Relaxed surfaces of TbCoGe2 (Cmcm)

Miller indices refer to the conventional cell with roughly a = 4.1 Å, b = 16.4 Å, c = 4.1 Å. A slab's termination, or an adsorbate's site, needn't be the most stable one. Unless it was free, the lattice is the bulk crystal's, which may come from another functional.

A (110) slab (6 Co, 12 Ge and 6 Tb atoms), relaxed in r2SCAN:
24
Lattice="4.1159 0 0 0 8.4851 0 0 0 26.5312" pbc="T T F"
Ge 3.087 4.474 8.017
Tb 1.029 6.732 8.053
Co 1.029 3.555 8.57
Ge 1.029 1.283 8.666
Ge 3.087 8.442 9.578
Co 3.087 6.169 9.872
Ge 1.029 5.034 10.351
Tb 3.087 2.788 10.689
Tb 1.029 7.778 11.79
Ge 3.087 5.506 12.194
Co 1.029 4.419 12.593
Ge 1.029 2.198 12.933
Ge 3.087 0.827 13.599
Co 3.087 7.091 13.938
Ge 1.029 6.004 14.337
Tb 3.087 3.732 14.741
Tb 1.029 0.236 15.842
Ge 3.087 6.476 16.18
Co 1.029 5.34 16.659
Ge 1.029 3.068 16.953
Ge 3.087 1.742 17.866
Co 3.087 7.954 17.961
Tb 3.087 4.778 18.478
Ge 1.029 7.036 18.514

A (131) slab (8 Co, 16 Ge and 8 Tb atoms), relaxed in r2SCAN with the first 16 atoms held:
32
Lattice="5.8353 0 0 1.4371 9.3205 0 0 0 24.6201" pbc="T T F"
Co 2.206 2.921 10.266
Ge 3.658 6.894 10.727
Tb 5.124 3.952 10.815
Ge 0.755 1.24 11.024
Ge 3.672 1.231 11.02
Tb 6.576 7.839 11.229
Ge 2.206 4.897 11.317
Co 3.658 8.871 11.778
Co 5.139 1.551 12.842
Ge 6.59 5.524 13.303
Tb 2.221 2.582 13.391
Ge 2.206 9.182 13.596
Ge 5.124 9.19 13.6
Tb 3.672 6.469 13.805
Ge 5.139 3.527 13.893
Co 6.59 7.501 14.354
Ge 3.23 2.47 7.982
Ge 6.574 8.208 8.205
Co 4.867 3.998 8.262
Ge 0.771 2.559 8.412
Tb 2.009 5.349 8.415
Ge 4.942 6.293 8.56
Tb 3.549 9.114 8.781
Co 4.884 1.088 8.963
Co 2.475 0.013 15.658
Tb 5.247 1.307 15.839
Ge 3.855 4.128 16.06
Tb 0.952 5.072 16.205
Ge 2.191 7.862 16.208
Ge 2.222 2.213 16.415
Co 3.93 6.423 16.359
Ge 5.566 7.951 16.638

A (001) slab (6 Co, 12 Ge and 6 Tb atoms), relaxed in r2SCAN:
24
Lattice="4.1364 0 0 2.0682 8.2291 0 0 0 25.6698" pbc="T T F"
Ge 4.137 4.069 7.537
Ge 2.069 0.635 7.664
Co 2.069 2.958 7.696
Tb 2.068 6.445 7.903
Tb 4.136 1.793 9.693
Ge 2.068 4.075 9.732
Co 4.136 5.265 9.656
Ge 4.136 7.548 9.784
Ge 2.069 0.745 11.828
Co 2.068 2.992 11.813
Ge 4.137 4.124 11.761
Tb 2.068 6.396 11.821
Tb 4.136 1.833 13.849
Ge 4.136 7.485 13.842
Ge 2.068 4.105 13.909
Co 4.136 5.237 13.857
Ge 2.069 0.681 15.886
Ge 4.137 4.154 15.938
Co 2.068 2.964 16.014
Tb 2.068 6.437 15.977
Tb 4.136 1.784 17.767
Co 4.136 5.271 17.974
Ge 4.136 7.594 18.006
Ge 2.067 4.16 18.133

A (111) slab (16 Co, 32 Ge and 16 Tb atoms), relaxed in r2SCAN:
64
Lattice="8.4851 0 0 2.0165 11.4951 0 0 0 26.4759" pbc="T T F"
Tb 6.808 2.637 8.168
Ge 8.213 5.264 8.217
Tb 7.817 8.384 8.168
Ge 9.221 11.012 8.217
Ge 3.704 2.12 8.278
Ge 4.712 7.868 8.278
Co 5.062 0.316 8.506
Co 6.07 6.063 8.506
Ge 4.582 4.412 8.941
Ge 5.59 10.16 8.941
Ge 0.409 0.867 9.557
Ge 1.417 6.614 9.557
Co 2.736 0.625 9.84
Co 3.744 6.373 9.84
Tb 1.728 3.587 9.962
Tb 2.736 9.335 9.962
Co 5.045 2.521 10.362
Co 6.054 8.269 10.362
Tb 6.784 5.444 10.929
Tb 7.793 11.191 10.929
Ge 7.283 2.3 11.052
Ge 8.292 8.048 11.052
Ge 4.055 4.43 11.68
Ge 5.064 10.178 11.68
Ge 3.498 1.567 11.831
Ge 4.506 7.314 11.831
Ge 8.719 3.67 12.555
Ge 9.728 9.418 12.555
Tb 0.783 0.588 12.758
Tb 1.792 6.335 12.758
Co 2.437 3.307 12.992
Co 3.445 9.055 12.992
Co 5.058 5.68 13.438
Co 6.066 11.427 13.438
Tb 5.703 2.652 13.672
Tb 6.711 8.4 13.672
Ge 7.26 5.317 13.876
Ge 8.268 11.065 13.876
Ge 2.988 1.673 14.6
Ge 3.997 7.421 14.6
Ge 3.439 4.557 14.75
Ge 4.447 10.305 14.75
Ge 7.688 0.94 15.379
Ge 8.696 6.687 15.379
Tb 0.71 3.544 15.501
Tb 1.718 9.291 15.501
Co 1.441 0.719 16.069
Co 2.449 6.466 16.069
Tb 5.766 5.4 16.469
Tb 6.774 11.148 16.469
Co 3.75 2.614 16.591
Co 4.758 8.362 16.591
Ge 6.077 2.373 16.874
Ge 7.085 8.121 16.874
Ge 2.913 4.575 17.49
Ge 3.921 10.323 17.49
Co 1.424 2.924 17.924
Co 2.432 8.672 17.924
Ge 2.782 1.12 18.153
Ge 7.767 3.723 18.214
Ge 3.79 6.867 18.153
Ge 8.775 9.471 18.214
Tb 8.163 0.603 18.262
Tb 9.171 6.351 18.262

A (151) slab (10 Co, 20 Ge and 10 Tb atoms), relaxed in r2SCAN:
40
Lattice="5.8353 0 0 -1.4951 10.9965 0 0 0 26.4033" pbc="T T F"
Ge 3.607 5.611 7.954
Ge 1.652 8.87 8.078
Tb 0.667 6.005 8.543
Ge -0.754 8.89 8.875
Co 3.259 7.49 9.132
Co 3.226 10.18 9.072
Tb 2.019 0.518 9.438
Ge 4.935 1.348 9.811
Ge 0.804 3.251 9.882
Co 1.008 8.723 10.48
Tb 3.651 4.13 10.578
Ge -0.738 7.01 10.919
Ge 2.202 6.808 11.097
Co 0.603 5.072 11.299
Tb 3.627 9.597 11.567
Ge 3.689 1.421 12.078
Ge 0.727 10.321 12.15
Tb 0.772 2.17 12.748
Co 3.787 6.65 12.819
Ge 2.17 4.928 13.127
Ge -0.646 4.837 13.276
Co 3.572 3.116 13.584
Tb 0.752 7.596 13.655
Ge 3.671 8.345 14.326
Ge -0.698 10.441 14.253
Tb 3.733 0.168 14.836
Co 0.921 4.694 15.104
Ge 5.157 2.958 15.306
Ge 2.262 2.756 15.484
Tb 3.708 5.636 15.825
Co 0.516 1.043 15.924
Ge 0.72 6.515 16.521
Ge 2.424 8.418 16.592
Tb -0.495 9.248 16.965
Co 4.101 2.276 17.271
Co 2.638 10.583 17.331
Ge 2.278 0.876 17.528
Tb 0.857 3.761 17.861
Ge 5.708 0.896 18.326
Ge 3.752 4.155 18.449

A (130) slab (8 Co, 16 Ge and 8 Tb atoms), relaxed in r2SCAN with the first 12 atoms held:
32
Lattice="4.1159 0 0 0 10.3061 0 0 0 28.3226" pbc="T T F"
Co 3.087 1.355 11.959
Ge 1.029 0.454 12.638
Tb 1.029 3.533 12.907
Ge 1.029 6.819 13.02
Ge 3.087 5.633 13.914
Tb 3.087 8.919 14.027
Ge 3.087 1.691 14.296
Co 1.029 0.791 14.975
Co 3.087 3.845 15.262
Ge 1.029 2.944 15.941
Tb 1.029 6.023 16.21
Ge 1.029 9.309 16.323
Ge 3.087 6.059 7.584
Co 1.029 6.27 8.44
Co 3.087 8.126 8.6
Ge 1.029 4.209 9.411
Ge 1.029 8.357 9.414
Tb 1.029 1.108 9.832
Ge 3.087 3.257 10.654
Tb 3.087 6.372 10.756
Ge 3.087 9.451 10.894
Co 1.029 8.641 11.713
Ge 3.087 8.054 17.212
Tb 3.087 1.095 17.273
Ge 3.087 4.226 17.537
Co 1.029 3.349 18.36
Co 3.087 6.319 18.691
Tb 1.029 8.564 19.335
Ge 1.029 1.355 19.497
Ge 1.029 5.559 19.475
Tb 3.087 3.497 20.267
Ge 3.087 0.304 20.566
